Relaxed structures from a DFT study of P substituting for Al at the Σ5 (210)[001] symmetric tilt grain boundary in L12 Al3Sc

They can include metastable forms and reference structures, such as a clean host or a free molecule. Learned potentials proposed many of the starting structures, and made any amorphous part.

A periodic cell (Al125PSc42), relaxed in r2SCAN with the first 24 atoms held:
168
Lattice="12.2598 0 0 0 9.1379 0 0 0 26.415" pbc="T T T"
Al 2.043 1.541 0.216
Al 6.13 1.541 0.216
Al 10.217 1.541 0.216
Sc 0 8.482 0.871
Sc 4.087 8.482 0.871
Sc 8.173 8.482 0.871
Al 2.043 4.019 1.262
Al 6.13 4.019 1.262
Al 10.217 4.019 1.262
Al 0 2.273 1.929
Al 4.087 2.273 1.929
Al 8.173 2.273 1.929
Al 0 6.841 24.487
Al 4.087 6.841 24.487
Al 8.173 6.841 24.487
Al 2.043 8.588 25.153
Al 6.13 8.588 25.153
Al 10.217 8.588 25.153
Sc 0 3.913 25.544
Sc 4.087 3.913 25.544
Sc 8.173 3.913 25.544
Al 2.043 6.11 26.199
Al 6.13 6.11 26.199
Al 10.217 6.11 26.199
Al 2.038 6.928 2.262
Al 6.132 6.929 2.254
Al 10.227 6.928 2.261
Al 2.039 0.466 2.867
Al 6.131 0.468 2.857
Al 10.221 0.466 2.867
Sc 0.001 5.028 2.988
Sc 4.085 5.031 2.97
Sc 8.175 5.032 2.97
Al 4.082 7.804 3.827
Al 8.178 7.803 3.827
Al 2.041 3.212 3.895
Al 6.128 3.204 3.873
Al 10.215 3.213 3.894
Al 0 7.796 3.856
Sc 4.086 1.398 4.744
Sc 8.173 1.398 4.744
Sc 12.258 1.402 4.755
Al 2.035 5.943 4.824
Al 6.13 5.933 4.807
Al 10.225 5.943 4.823
Al 6.129 8.7 5.643
Al -0.001 4.13 5.735
Al 4.085 4.12 5.703
Al 8.173 4.121 5.704
Al 2.035 8.698 5.652
Al 10.223 8.698 5.653
Al 2.034 2.298 6.621
Al 6.13 2.303 6.597
Al 10.224 2.298 6.622
Sc 4.092 6.871 6.595
Sc 8.167 6.871 6.595
Sc 12.259 6.834 6.721
Al 0 0.484 7.518
Al 4.089 0.477 7.499
Al 8.172 0.477 7.498
Al 2.105 5.032 7.544
Al 10.155 5.032 7.545
Al 6.13 5.031 7.554
Al 2.104 7.84 8.37
Al 6.13 7.785 8.396
Al 10.156 7.84 8.37
Sc 4.094 3.191 8.462
Sc 8.166 3.192 8.463
Sc 0 3.328 8.521
Al 2.031 1.387 9.325
Al 6.132 1.375 9.325
Al 10.23 1.387 9.326
Al 4.113 5.915 9.365
Al 8.144 5.916 9.365
P 0.008 5.955 9.463
Sc 12.258 8.591 10.194
Sc 4.087 8.681 10.235
Sc 8.173 8.681 10.236
Al 6.128 4.112 10.344
Al 2.105 4.075 10.38
Al 10.152 4.071 10.383
Al 2.071 6.756 10.905
Al 6.128 6.784 10.949
Al 10.189 6.755 10.903
Al 0 2.29 11.276
Al 4.09 2.289 11.287
Al 8.168 2.29 11.287
Al 2.028 0.552 11.922
Al 6.129 0.554 11.942
Al 10.232 0.554 11.922
Sc 0.001 5.201 12.243
Sc 4.081 5.223 12.325
Sc 8.18 5.222 12.325
Al 2.039 3.011 13.002
Al 6.125 3.03 12.996
Al 10.215 3.012 13.001
Al 2.029 7.583 13.382
Al 6.132 7.597 13.416
Al 10.233 7.584 13.38
Sc 0.001 0.647 14.077
Sc 4.077 0.638 14.073
Sc 8.182 0.641 14.071
Al 2.032 5.122 14.453
Al 6.13 5.13 14.462
Al 10.229 5.124 14.452
Al -0.001 6.855 15.114
Al 4.078 6.86 15.117
Al 8.182 6.862 15.116
Al 2.044 2.2 15.46
Al 6.131 2.2 15.456
Al 10.217 2.201 15.46
Al 2.045 8.666 16.055
Al 6.133 8.668 16.059
Al 10.221 8.667 16.054
Sc 0 4.099 16.172
Sc 4.085 4.106 16.166
Sc 8.175 4.106 16.165
Al 0.001 1.334 17.031
Al 4.087 1.336 17.028
Al 8.173 1.336 17.028
Al 2.043 5.931 17.076
Al 6.131 5.933 17.079
Al 10.22 5.931 17.075
Sc 0 7.747 17.943
Sc 4.085 7.745 17.942
Sc 8.175 7.745 17.942
Al 2.044 3.206 18.012
Al 6.13 3.206 18.008
Al 10.216 3.207 18.012
Al 2.043 0.447 18.848
Al 6.13 0.446 18.848
Al 10.216 0.447 18.847
Al -0.001 5.021 18.905
Al 4.086 5.019 18.904
Al 8.173 5.02 18.904
Sc 0 2.28 19.805
Sc 4.087 2.28 19.805
Sc 8.172 2.28 19.805
Al 2.043 6.848 19.803
Al 6.13 6.848 19.803
Al 10.216 6.849 19.803
Al 0 8.675 20.701
Al 4.087 8.675 20.7
Al 8.174 8.675 20.7
Al 2.043 4.112 20.761
Al 6.13 4.112 20.759
Al 10.216 4.112 20.76
Al 2.043 1.353 21.597
Al 6.129 1.353 21.597
Al 10.216 1.353 21.597
Sc -0.001 5.951 21.665
Sc 4.087 5.95 21.664
Sc 8.172 5.95 21.665
Al 2.042 7.764 22.528
Al 6.128 7.765 22.529
Al 10.215 7.764 22.528
Al 0 3.221 22.583
Al 4.086 3.221 22.582
Al 8.173 3.221 22.582
Sc 0 0.453 23.434
Sc 4.087 0.452 23.433
Sc 8.173 0.453 23.433
Al 2.041 5.026 23.551
Al 6.127 5.026 23.551
Al 10.213 5.026 23.55
Al 2.043 2.351 24.159
Al 6.13 2.351 24.158
Al 10.216 2.351 24.159

A slab (Al125PSc42), relaxed in r2SCAN with the first 24 atoms held:
168
Lattice="12.2598 0 0 0 9.1379 0 0 0 38.92" pbc="T T F"
Al 0.001 6.84 17.536
Al 4.088 6.84 17.536
Al 8.174 6.84 17.536
Al 2.044 8.568 18.208
Al 6.131 8.568 18.208
Al 10.217 8.568 18.208
Sc 0.001 3.914 18.576
Sc 4.088 3.914 18.576
Sc 8.174 3.914 18.576
Al 2.044 6.105 19.265
Al 6.131 6.105 19.265
Al 10.217 6.105 19.265
Al 2.044 1.536 19.653
Al 6.131 1.536 19.653
Al 10.217 1.536 19.653
Sc 0.001 8.483 20.342
Sc 4.088 8.483 20.342
Sc 8.174 8.483 20.342
Al 2.044 3.999 20.71
Al 6.131 3.999 20.71
Al 10.217 3.999 20.71
Al 0.001 2.271 21.382
Al 4.088 2.271 21.382
Al 8.174 2.271 21.382
Al 2.038 7.721 6.491
Al 6.125 7.721 6.491
Al 10.211 7.721 6.491
Sc 4.083 0.465 7.272
Sc 8.169 0.465 7.272
Sc 12.256 0.465 7.272
Al 2.037 5.134 7.479
Al 6.124 5.134 7.479
Al 10.211 5.134 7.479
Al 4.082 6.812 8.111
Al 8.169 6.812 8.111
Al 12.256 6.812 8.111
Al 2.041 2.311 8.267
Al 6.128 2.311 8.267
Al 10.214 2.311 8.267
Al 2.04 8.659 9.119
Al 6.127 8.659 9.119
Al 10.213 8.659 9.119
Sc 4.083 4.131 9.238
Sc 8.17 4.131 9.238
Sc 12.256 4.131 9.238
Al 4.083 1.379 10.036
Al 8.17 1.379 10.036
Al 12.257 1.379 10.036
Al 2.039 5.967 10.127
Al 6.126 5.966 10.127
Al 10.213 5.966 10.127
Al 2.04 3.2 11.014
Al 6.127 3.199 11.014
Al 10.214 3.2 11.014
Sc 4.083 7.79 11.017
Sc 8.17 7.79 11.017
Sc 12.256 7.79 11.017
Al 2.041 0.478 11.905
Al 6.127 0.478 11.905
Al 10.214 0.478 11.905
Al 4.083 5.047 11.951
Al 8.17 5.047 11.951
Al 12.256 5.047 11.951
Sc 4.084 2.3 12.838
Sc 8.171 2.3 12.838
Sc 12.257 2.3 12.838
Al 2.041 6.867 12.858
Al 6.128 6.867 12.858
Al 10.214 6.867 12.858
Al 2.041 4.129 13.799
Al 6.128 4.129 13.799
Al 10.214 4.129 13.799
Al 4.084 8.696 13.765
Al 8.17 8.696 13.765
Al 12.257 8.696 13.765
Al 2.04 1.37 14.644
Al 6.127 1.37 14.644
Al 10.214 1.37 14.644
Sc 4.084 5.965 14.72
Sc 8.171 5.965 14.72
Sc 12.258 5.965 14.72
Al -0.001 3.232 15.618
Al 4.086 3.232 15.618
Al 8.172 3.232 15.619
Al 2.041 7.781 15.586
Al 6.127 7.781 15.586
Al 10.214 7.781 15.586
Sc 0 0.467 16.506
Sc 4.086 0.467 16.506
Sc 8.173 0.467 16.506
Al 2.042 5.038 16.596
Al 6.129 5.037 16.596
Al 10.215 5.037 16.596
Al 2.044 2.37 17.192
Al 6.13 2.369 17.192
Al 10.217 2.37 17.192
Al 2.044 6.94 21.726
Al 6.131 6.939 21.727
Al 10.216 6.939 21.726
Al 2.043 0.469 22.324
Al 6.131 0.468 22.323
Al 10.215 0.468 22.323
Sc -0.001 5.037 22.411
Sc 4.088 5.037 22.411
Sc 8.173 5.035 22.413
Al 2.041 3.214 23.329
Al 6.129 3.212 23.332
Al 10.213 3.212 23.333
Al 4.087 7.802 23.3
Al 8.173 7.8 23.302
Al 12.258 7.802 23.3
Sc 4.087 1.394 24.2
Sc 8.171 1.393 24.202
Sc 12.257 1.394 24.2
Al 2.041 5.94 24.27
Al 6.129 5.939 24.275
Al 10.214 5.939 24.275
Al 4.085 4.13 25.146
Al 12.257 4.13 25.145
Al 2.042 8.699 25.123
Al 6.13 8.695 25.126
Al 10.213 8.695 25.126
Al 8.171 4.125 25.153
Al 2.042 2.298 26.055
Al 6.132 2.293 26.059
Al 10.211 2.293 26.059
Sc 0 6.873 26.082
Sc 4.083 6.872 26.082
Sc 8.171 6.866 26.087
Al 4.09 0.477 26.973
Al 8.171 0.468 26.98
Al 12.252 0.477 26.972
Al 2.041 5.043 26.978
Al 6.13 5.048 27.012
Al 10.213 5.048 27.012
Sc 4.091 3.224 27.886
Sc 8.171 3.215 27.899
Sc 12.25 3.224 27.886
Al 2.041 7.763 27.928
Al 6.125 7.764 27.92
Al 10.217 7.764 27.919
Al 2.04 1.405 28.767
Al 6.13 1.384 28.797
Al 10.211 1.384 28.795
Al 0.002 5.946 28.88
Al 4.08 5.946 28.881
Al 8.17 5.939 28.885
Al 2.04 4.104 29.676
Sc 0.011 8.705 29.709
Sc 4.071 8.706 29.71
Sc 8.172 8.678 29.714
Al 6.123 4.089 29.795
Al 10.217 4.089 29.795
Al 4.099 2.237 30.718
Al 12.238 2.236 30.717
Al 6.103 6.845 30.667
Al 10.239 6.843 30.665
Al 2.041 6.86 30.703
Al 8.168 2.242 30.814
Al 2.038 0.642 31.419
Al 6.113 0.565 31.47
Al 10.227 0.566 31.469
Sc 0.084 4.949 31.634
Sc 3.991 4.947 31.634
Sc 8.167 5.042 31.641
P 2.033 3.126 32.061
Al 6.124 3.152 32.417
Al 10.206 3.154 32.416

A slab (Al125PSc42), relaxed in r2SCAN with the first 24 atoms held:
168
Lattice="12.2598 0 0 0 9.1379 0 0 0 38.92" pbc="T T F"
Al 0.001 6.84 17.536
Al 4.088 6.84 17.536
Al 8.174 6.84 17.536
Al 2.044 8.568 18.208
Al 6.131 8.568 18.208
Al 10.217 8.568 18.208
Sc 0.001 3.914 18.576
Sc 4.088 3.914 18.576
Sc 8.174 3.914 18.576
Al 2.044 6.105 19.265
Al 6.131 6.105 19.265
Al 10.217 6.105 19.265
Al 2.044 1.536 19.653
Al 6.131 1.536 19.653
Al 10.217 1.536 19.653
Sc 0.001 8.483 20.342
Sc 4.088 8.483 20.342
Sc 8.174 8.483 20.342
Al 2.044 3.999 20.71
Al 6.131 3.999 20.71
Al 10.217 3.999 20.71
Al 0.001 2.271 21.382
Al 4.088 2.271 21.382
Al 8.174 2.271 21.382
Al 2.038 7.721 6.491
Al 6.125 7.721 6.491
Al 10.211 7.721 6.491
Sc 4.083 0.465 7.272
Sc 8.169 0.465 7.272
Sc 12.256 0.465 7.272
Al 2.037 5.134 7.479
Al 6.124 5.134 7.479
Al 10.211 5.134 7.479
Al 4.082 6.812 8.111
Al 8.169 6.812 8.111
Al 12.256 6.812 8.111
Al 2.041 2.311 8.267
Al 6.128 2.311 8.266
Al 10.214 2.311 8.267
Al 2.04 8.659 9.119
Al 6.127 8.659 9.119
Al 10.213 8.659 9.119
Sc 4.083 4.131 9.238
Sc 8.17 4.131 9.238
Sc 12.256 4.131 9.238
Al 4.083 1.379 10.036
Al 8.17 1.379 10.036
Al 12.257 1.379 10.036
Al 2.039 5.967 10.127
Al 6.126 5.967 10.126
Al 10.213 5.967 10.127
Al 2.04 3.2 11.014
Al 6.127 3.2 11.014
Al 10.214 3.2 11.014
Sc 4.083 7.79 11.017
Sc 8.17 7.79 11.017
Sc 12.256 7.79 11.017
Al 2.041 0.477 11.905
Al 6.127 0.478 11.905
Al 10.214 0.478 11.905
Al 4.083 5.047 11.951
Al 8.17 5.047 11.951
Al 12.256 5.047 11.951
Sc 4.084 2.3 12.838
Sc 8.171 2.3 12.838
Sc 12.257 2.3 12.838
Al 2.041 6.867 12.858
Al 6.128 6.867 12.858
Al 10.214 6.867 12.858
Al 2.041 4.129 13.799
Al 6.128 4.129 13.799
Al 10.214 4.129 13.799
Al 4.084 8.696 13.765
Al 8.17 8.696 13.765
Al 12.257 8.696 13.765
Al 2.04 1.37 14.644
Al 6.127 1.37 14.644
Al 10.214 1.37 14.644
Sc 4.084 5.965 14.72
Sc 8.171 5.965 14.72
Sc 12.258 5.965 14.72
Al -0.001 3.232 15.619
Al 4.086 3.232 15.618
Al 8.172 3.232 15.618
Al 2.041 7.781 15.586
Al 6.127 7.781 15.586
Al 10.214 7.781 15.586
Sc 0 0.467 16.506
Sc 4.087 0.467 16.506
Sc 8.173 0.467 16.506
Al 2.042 5.037 16.596
Al 6.129 5.037 16.595
Al 10.215 5.037 16.596
Al 2.044 2.37 17.192
Al 6.131 2.37 17.192
Al 10.216 2.37 17.192
Al 2.044 6.942 21.725
Al 6.132 6.941 21.726
Al 10.216 6.94 21.726
Al 2.043 0.47 22.322
Al 6.131 0.469 22.324
Al 10.214 0.469 22.325
Sc -0.001 5.039 22.409
Sc 4.088 5.039 22.409
Sc 8.173 5.038 22.413
Al 2.041 3.211 23.328
Al 6.128 3.213 23.334
Al 10.214 3.213 23.334
Al 4.087 7.803 23.298
Al 8.173 7.803 23.305
Al 12.258 7.803 23.299
Sc 4.085 1.393 24.203
Sc 8.172 1.395 24.204
Sc 12.257 1.393 24.202
Al 2.041 5.939 24.271
Al 6.13 5.943 24.275
Al 10.213 5.942 24.275
Al 4.085 4.13 25.143
Al 12.257 4.13 25.143
Al 2.042 8.698 25.133
Al 6.127 8.698 25.129
Al 10.216 8.697 25.129
Al 8.171 4.13 25.154
Al 2.042 2.302 26.047
Al 6.13 2.293 26.06
Al 10.213 2.294 26.06
Sc 4.085 6.872 26.073
Sc 8.171 6.872 26.093
Sc 12.257 6.872 26.074
Al 0.002 0.469 26.992
Al 4.079 0.468 26.992
Al 8.171 0.477 26.977
Al 2.042 5.048 27.01
Al 6.13 5.053 27.007
Al 10.213 5.052 27.008
Sc 4.091 3.219 27.871
Sc 8.17 3.223 27.902
Sc 12.251 3.22 27.872
Al 2.041 7.757 27.92
Al 6.101 7.779 27.938
Al 10.24 7.778 27.937
Al 2.042 1.446 28.775
Al 6.105 1.385 28.804
Al 10.236 1.386 28.804
Al 4.093 5.945 28.869
Al 12.249 5.945 28.869
Al 8.171 5.954 28.887
Al 2.04 4.095 29.742
Sc 8.172 8.701 29.682
Al 6.126 4.104 29.782
Al 10.214 4.103 29.782
Sc 0.101 8.708 29.786
Sc 3.98 8.709 29.785
Al 2.041 6.707 30.602
Al 0.01 2.292 30.729
Al 4.07 2.291 30.726
Al 6.116 6.898 30.674
Al 10.225 6.896 30.672
Al 8.17 2.232 30.813
P 2.044 0.828 31.3
Al 6.117 0.562 31.442
Al 10.223 0.564 31.441
Sc 4.083 5.015 31.629
Sc 8.168 5.03 31.637
Sc 12.257 5.015 31.628
Al 2.039 3.096 32.36
Al 6.107 3.134 32.422
Al 10.227 3.136 32.422

A slab (Al125PSc42), relaxed in r2SCAN with the first 24 atoms held:
168
Lattice="12.2598 0 0 0 9.1379 0 0 0 38.92" pbc="T T F"
Al 0.001 6.84 17.536
Al 4.088 6.84 17.536
Al 8.174 6.84 17.536
Al 2.044 8.568 18.208
Al 6.131 8.568 18.208
Al 10.217 8.568 18.208
Sc 0.001 3.914 18.576
Sc 4.088 3.914 18.576
Sc 8.174 3.914 18.576
Al 2.044 6.105 19.265
Al 6.131 6.105 19.265
Al 10.217 6.105 19.265
Al 2.044 1.536 19.653
Al 6.131 1.536 19.653
Al 10.217 1.536 19.653
Sc 0.001 8.483 20.342
Sc 4.088 8.483 20.342
Sc 8.174 8.483 20.342
Al 2.044 3.999 20.71
Al 6.131 3.999 20.71
Al 10.217 3.999 20.71
Al 0.001 2.271 21.382
Al 4.088 2.271 21.382
Al 8.174 2.271 21.382
Al 2.038 7.719 6.491
Al 6.125 7.719 6.492
Al 10.211 7.719 6.492
Sc 4.083 0.463 7.273
Sc 8.169 0.463 7.273
Sc 12.256 0.463 7.273
Al 2.038 5.132 7.479
Al 6.124 5.133 7.479
Al 10.211 5.133 7.479
Al 4.082 6.811 8.112
Al 8.169 6.811 8.112
Al 12.256 6.811 8.111
Al 2.041 2.309 8.268
Al 6.128 2.309 8.267
Al 10.214 2.309 8.267
Al 2.04 8.657 9.119
Al 6.127 8.657 9.12
Al 10.213 8.657 9.119
Sc 4.083 4.129 9.239
Sc 8.17 4.129 9.239
Sc 12.256 4.129 9.239
Al 4.084 1.378 10.037
Al 8.17 1.378 10.037
Al 12.257 1.378 10.037
Al 2.04 5.965 10.127
Al 6.126 5.965 10.127
Al 10.213 5.965 10.127
Al 2.041 3.198 11.014
Al 6.127 3.198 11.014
Al 10.214 3.198 11.014
Sc 4.083 7.788 11.018
Sc 8.17 7.788 11.018
Sc 12.257 7.788 11.018
Al 2.041 0.476 11.905
Al 6.128 0.476 11.906
Al 10.214 0.476 11.906
Al 4.084 5.046 11.952
Al 8.17 5.046 11.952
Al 12.256 5.046 11.952
Sc 4.084 2.298 12.838
Sc 8.171 2.299 12.838
Sc 12.257 2.299 12.838
Al 2.041 6.865 12.859
Al 6.128 6.865 12.859
Al 10.214 6.865 12.859
Al 2.041 4.127 13.8
Al 6.128 4.128 13.799
Al 10.215 4.128 13.799
Al 4.084 8.695 13.766
Al 8.171 8.695 13.765
Al 12.257 8.695 13.765
Al 2.04 1.369 14.644
Al 6.127 1.369 14.644
Al 10.214 1.369 14.644
Sc 4.085 5.963 14.721
Sc 8.171 5.964 14.721
Sc 12.258 5.963 14.721
Al 4.086 3.231 15.619
Al 8.173 3.232 15.619
Al 12.259 3.231 15.619
Al 2.041 7.781 15.587
Al 6.127 7.78 15.586
Al 10.214 7.78 15.586
Sc -0.001 0.467 16.506
Sc 4.087 0.467 16.506
Sc 8.173 0.466 16.506
Al 2.042 5.035 16.596
Al 6.129 5.036 16.596
Al 10.216 5.036 16.596
Al 2.044 2.369 17.192
Al 6.131 2.369 17.191
Al 10.216 2.369 17.191
Al 2.043 6.942 21.72
Al 6.133 6.945 21.727
Al 10.213 6.945 21.727
Al 2.043 0.475 22.317
Al 6.132 0.473 22.325
Al 10.212 0.473 22.325
Sc 4.09 5.043 22.4
Sc 8.173 5.042 22.415
Sc 12.257 5.042 22.401
Al 2.041 3.21 23.325
Al 6.127 3.214 23.333
Al 10.214 3.215 23.334
Al 0.001 7.806 23.3
Al 4.084 7.805 23.3
Al 8.172 7.809 23.304
Sc 4.085 1.396 24.196
Sc 8.171 1.401 24.219
Sc 12.257 1.396 24.197
Al 2.041 5.938 24.256
Al 6.128 5.947 24.276
Al 10.214 5.945 24.276
Al 4.087 4.127 25.133
Al 12.255 4.127 25.134
Al 2.042 8.706 25.139
Al 6.127 8.705 25.133
Al 10.216 8.706 25.134
Al 8.17 4.134 25.162
Al 2.041 2.279 26.056
Al 6.123 2.297 26.07
Al 10.219 2.297 26.071
Sc 4.085 6.875 26.062
Sc 8.171 6.878 26.082
Sc 12.257 6.875 26.062
Al 4.081 0.476 26.992
Al 8.17 0.481 26.991
Al 12.258 0.476 26.993
Al 2.041 5.034 26.964
Al 6.13 5.065 27.025
Al 10.213 5.064 27.025
Al 2.04 7.787 27.847
Sc 0 3.22 27.866
Sc 4.081 3.22 27.865
Sc 8.17 3.227 27.919
Al 6.118 7.799 27.919
Al 10.224 7.798 27.921
Al 2.041 1.403 28.842
Al 6.09 1.408 28.816
Al 10.249 1.408 28.817
Al 4.102 5.941 28.792
Al 12.24 5.943 28.792
Al 8.171 5.977 28.874
Al 2.041 4.113 29.718
Sc 8.17 8.758 29.726
Al 6.098 4.144 29.792
Al 10.243 4.142 29.791
Sc 0.121 8.626 29.802
Sc 3.959 8.625 29.8
Al 6.118 6.909 30.609
Al 10.223 6.909 30.61
Al 0.029 2.324 30.774
Al 4.052 2.325 30.773
Al 8.17 2.314 30.879
Al 6.082 0.66 31.446
Al 10.254 0.661 31.445
P 2.04 7.448 31.385
Al 2.04 0.706 31.628
Sc 8.172 5.098 31.63
Sc 0.222 5.347 31.583
Sc 3.861 5.345 31.582
Al 2.041 3.286 32.434
Al 6.023 3.324 32.412
Al 10.315 3.321 32.411
